Relaxed surfaces of Nb4N5 (I4/m)

Miller indices refer to the conventional cell with roughly a = 6.8 Å, c = 4.3 Å. A slab's termination, or an adsorbate's site, needn't be the most stable one. Unless it was free, the lattice is the bulk crystal's, which may come from another functional.

A (001) slab (25 N and 20 Nb atoms), relaxed in PBEsol:
45
Lattice="6.8257 0 0 0 6.8257 0 0 0 23.3044" pbc="T T F"
N 3.413 3.413 7.183
N 4.69 0.651 7.32
N 0.651 2.136 7.32
N 6.174 4.69 7.32
N 2.136 6.174 7.32
Nb 2.608 1.38 7.519
Nb 5.446 2.608 7.519
Nb 1.38 4.218 7.519
Nb 4.218 5.446 7.519
N 0 0 9.525
Nb 4.895 0.685 9.483
N 2.772 1.348 9.532
Nb 0.685 1.931 9.483
N 5.478 2.772 9.532
N 1.348 4.054 9.532
Nb 6.141 4.895 9.483
N 4.054 5.478 9.532
Nb 1.931 6.141 9.483
N 4.707 0.632 11.652
Nb 2.678 1.463 11.652
N 0.632 2.119 11.652
Nb 5.362 2.678 11.652
N 3.413 3.413 11.652
Nb 1.463 4.148 11.652
N 6.193 4.707 11.652
Nb 4.148 5.362 11.652
N 2.119 6.193 11.652
N 0 0 13.779
Nb 4.895 0.685 13.821
N 2.772 1.348 13.773
Nb 0.685 1.931 13.821
N 5.478 2.772 13.773
N 1.348 4.054 13.773
Nb 6.141 4.895 13.821
N 4.054 5.478 13.773
Nb 1.931 6.141 13.821
Nb 2.608 1.38 15.785
Nb 5.446 2.608 15.785
Nb 1.38 4.218 15.785
Nb 4.218 5.446 15.785
N 4.69 0.651 15.984
N 0.651 2.136 15.984
N 6.174 4.69 15.984
N 2.136 6.174 15.984
N 3.413 3.413 16.122

A (310) slab (25 N and 20 Nb atoms), relaxed in PBEsol:
45
Lattice="4.2622 0 0 2.1311 10.7923 0 0 0 23.5862" pbc="T T F"
N 4.262 0.025 7.296
N 2.131 2.092 7.426
N 4.262 4.271 7.42
N 2.131 6.59 7.419
N 4.262 8.597 7.357
Nb 4.262 6.243 7.543
Nb 4.262 2.278 7.617
Nb 2.131 8.727 7.621
Nb 4.262 10.771 7.696
Nb 4.262 4.38 9.524
Nb 2.131 2.105 9.612
Nb 2.131 6.379 9.634
N 4.262 6.544 9.608
N 2.131 8.637 9.583
N 2.131 0.012 9.657
N 4.262 2.171 9.657
N 2.131 4.259 9.729
Nb 4.262 8.69 9.652
Nb 2.131 0.047 11.74
Nb 2.131 8.508 11.701
Nb 4.262 2.112 11.847
N 2.131 2.223 11.82
N 4.262 4.307 11.77
N 2.131 6.475 11.793
N 4.262 8.644 11.816
N 2.131 10.727 11.766
Nb 2.131 4.443 11.885
N 4.262 2.147 13.929
Nb 4.262 4.26 13.934
N 2.131 8.691 13.857
N 4.262 10.78 13.93
Nb 4.262 0.054 13.974
N 2.131 4.314 14.004
N 4.262 6.407 13.978
Nb 2.131 6.572 13.952
Nb 4.262 8.571 14.063
Nb 4.262 2.179 15.891
Nb 2.131 4.224 15.966
Nb 4.262 6.708 16.043
Nb 4.262 10.672 15.969
N 4.262 0.067 16.16
N 4.262 4.354 16.23
N 2.131 6.361 16.167
N 4.262 8.68 16.166
N 2.131 2.134 16.29

A (100) slab (30 N and 24 Nb atoms), relaxed in PBEsol:
54
Lattice="6.8257 0 0 0 8.5244 0 0 0 25.0185" pbc="T T F"
N 6.614 2.143 7.498
N 4.667 4.315 8.022
N 4.679 8.474 8.023
Nb 4.779 2.13 8.214
Nb 4.608 6.393 8.304
N 2.733 2.131 8.57
N 2.692 6.394 8.692
Nb 2.781 0.039 8.983
Nb 2.799 4.221 9.004
Nb 0.724 2.122 9.062
N 0.673 0.015 9.405
N 0.719 4.243 9.461
Nb 0.789 6.396 9.573
N 5.548 2.137 10.081
Nb 5.505 4.289 10.07
N 5.396 6.403 10.147
Nb 5.465 8.521 10.084
N 3.429 0.034 10.816
N 3.442 4.235 10.828
N 1.312 2.128 11.423
N 1.347 6.4 11.448
Nb 1.408 0.069 11.523
Nb 1.421 4.185 11.583
N 6.198 0 12.172
N 6.205 4.265 12.175
Nb 6.068 6.395 12.198
Nb 6.127 2.131 12.269
Nb 4.111 0 12.75
N 4.04 2.131 12.847
Nb 4.171 4.26 12.82
N 4.034 6.39 12.843
Nb 1.992 6.47 13.436
Nb 2.005 2.062 13.496
N 2.101 0.003 13.596
N 2.065 4.255 13.571
N 6.81 2.097 14.202
N 6.797 6.42 14.191
Nb 4.773 2.135 14.935
N 4.842 4.253 14.872
Nb 4.733 6.367 14.948
N 4.691 8.518 14.937
Nb 2.624 4.26 15.445
N 2.74 2.116 15.614
N 2.694 6.413 15.557
Nb 2.689 0.009 15.957
Nb 0.632 2.092 16.036
Nb 0.614 6.434 16.014
N 0.721 4.261 16.326
N 0.68 0 16.449
Nb 5.631 4.263 16.715
Nb 5.46 0.001 16.804
N 5.559 2.181 16.995
N 5.571 6.34 16.996
N 3.625 8.513 17.521
